Relaxed surfaces of NiPdB2N2Sr2 (Pccm)

Miller indices refer to the conventional cell with roughly a = 5.3 Å, b = 7.8 Å, c = 5.3 Å. A slab's termination, or an adsorbate's site, needn't be the most stable one. Unless it was free, the lattice is the bulk crystal's, which may come from another functional.

A (010) slab (8 B, 8 N, 4 Ni, 4 Pd and 8 Sr atoms), relaxed in r2SCAN:
32
Lattice="5.3611 0 0 0 5.3629 0 0 0 28.3444" pbc="T T F"
Sr 1.355 0 7.679
Sr 4.006 2.681 7.679
N 4.071 0 7.763
N 1.29 2.681 7.763
B 4.133 0 9.128
B 1.228 2.681 9.128
Ni 0 1.341 10.287
Pd 2.681 1.341 10.277
Ni 0 4.022 10.287
Pd 2.681 4.022 10.277
B 1.23 0 11.459
B 4.131 2.681 11.459
N 1.308 0 12.826
N 4.053 2.681 12.826
Sr 4.009 0 12.872
Sr 1.352 2.681 12.872
Sr 1.352 0 15.473
N 4.053 0 15.519
N 1.308 2.681 15.519
Sr 4.009 2.681 15.473
B 4.131 0 16.885
B 1.23 2.681 16.885
Ni 0 1.341 18.058
Pd 2.681 1.341 18.067
Ni 0 4.022 18.058
Pd 2.681 4.022 18.067
B 1.228 0 19.217
B 4.133 2.681 19.217
N 1.29 0 20.581
N 4.071 2.681 20.581
Sr 4.006 0 20.665
Sr 1.355 2.681 20.665

A (010) slab with B2NiPdSr2 beyond the crystal's formula (16 B, 14 N, 8 Ni, 8 Pd and 16 Sr atoms), relaxed in r2SCAN:
62
Lattice="7.583 0 0 0.0025 7.583 0 0 0 28.3444" pbc="T T F"
Sr 0.873 2.825 7.647
Sr 0.892 6.693 7.629
Sr 4.761 6.711 7.647
N 2.794 0.98 7.732
Sr 4.761 2.823 7.689
N 6.604 4.79 7.732
N 6.64 0.943 7.753
B 6.708 0.875 9.133
B 2.757 1.047 9.098
B 6.538 4.827 9.098
B 2.96 4.625 9.552
Pd 0.944 4.742 10.219
Pd 2.843 6.64 10.219
Ni 0.94 0.943 10.279
Pd 4.739 0.945 10.278
Ni 2.833 2.813 10.261
Pd 6.639 2.844 10.278
Ni 4.772 4.751 10.261
Ni 6.642 6.644 10.279
B 0.869 6.717 11.441
B 1.036 2.745 11.458
B 4.663 2.921 11.463
B 4.84 6.548 11.458
N 0.962 2.821 12.825
N 4.729 2.855 12.828
N 4.765 6.622 12.825
N 0.933 6.652 12.812
Sr 2.851 0.93 12.886
Sr 6.631 0.953 12.883
Sr 2.838 4.747 12.875
Sr 6.655 4.732 12.886
N 6.652 0.931 15.532
N 2.821 0.961 15.519
Sr 4.748 2.836 15.469
Sr 0.931 2.851 15.458
N 2.857 4.728 15.516
N 6.623 4.762 15.519
Sr 0.955 6.63 15.462
Sr 4.734 6.653 15.458
B 6.717 0.866 16.903
B 2.745 1.035 16.887
B 2.922 4.662 16.881
B 6.55 4.838 16.887
Ni 0.944 0.94 18.065
Pd 4.743 0.943 18.125
Ni 2.814 2.832 18.083
Pd 6.641 2.841 18.125
Pd 0.946 4.739 18.066
Ni 4.752 4.77 18.083
Pd 2.846 6.638 18.066
Ni 6.646 6.64 18.065
B 4.626 2.958 18.793
B 1.048 2.756 19.247
B 4.829 6.536 19.247
B 0.877 6.708 19.212
N 0.981 2.793 20.613
N 0.946 6.64 20.592
N 4.792 6.603 20.613
Sr 2.825 0.872 20.698
Sr 6.693 0.89 20.716
Sr 2.825 4.76 20.656
Sr 6.712 4.758 20.698

A (010) slab with B2Ni2Pd2Sr4 beyond the crystal's formula (14 B, 12 N, 8 Ni, 8 Pd and 16 Sr atoms), relaxed in r2SCAN:
58
Lattice="7.583 0 0 0.0025 7.583 0 0 0 28.3444" pbc="T T F"
Sr 0.945 2.746 7.691
Sr 0.975 6.734 7.7
Sr 4.737 6.759 7.74
N 6.667 0.926 7.789
N 2.81 0.995 7.829
Sr 4.721 2.763 7.779
B 6.716 0.871 9.175
B 2.771 1.023 9.22
B 6.567 4.856 9.538
Pd 0.997 4.727 10.196
Ni 0.946 0.94 10.304
Pd 4.756 0.942 10.314
Ni 2.819 2.792 10.342
Pd 6.656 2.845 10.251
Ni 4.785 4.773 10.302
Pd 2.855 6.622 10.293
Ni 6.67 6.662 10.273
B 1.061 2.809 11.44
B 4.627 2.981 11.43
B 0.896 6.685 11.44
B 4.8 6.518 11.473
N 0.959 2.821 12.812
N 4.719 2.867 12.802
N 4.763 6.628 12.84
N 0.934 6.659 12.811
Sr 2.854 0.941 12.875
Sr 6.63 0.958 12.883
Sr 2.838 4.75 12.912
Sr 6.652 4.734 12.877
Sr 4.748 2.833 15.432
N 6.651 0.925 15.533
N 2.822 0.955 15.504
Sr 0.933 2.849 15.468
N 2.866 4.716 15.542
N 6.627 4.762 15.532
Sr 0.956 6.625 15.461
Sr 4.731 6.642 15.469
B 6.69 0.898 16.905
B 2.785 1.065 16.872
B 2.959 4.602 16.914
B 6.524 4.774 16.905
Ni 2.801 2.81 18.042
Ni 4.767 4.791 18.003
Pd 2.83 6.641 18.03
Ni 6.639 6.643 18.041
Ni 0.916 0.921 18.072
Pd 4.731 0.961 18.052
Pd 6.588 2.856 18.149
Pd 0.93 4.738 18.093
B 1.018 2.727 18.806
B 4.815 6.56 19.125
B 0.87 6.712 19.169
N 4.775 6.588 20.516
Sr 2.849 0.824 20.604
Sr 6.61 0.849 20.645
Sr 2.864 4.82 20.566
N 0.919 6.657 20.555
Sr 6.641 4.837 20.653
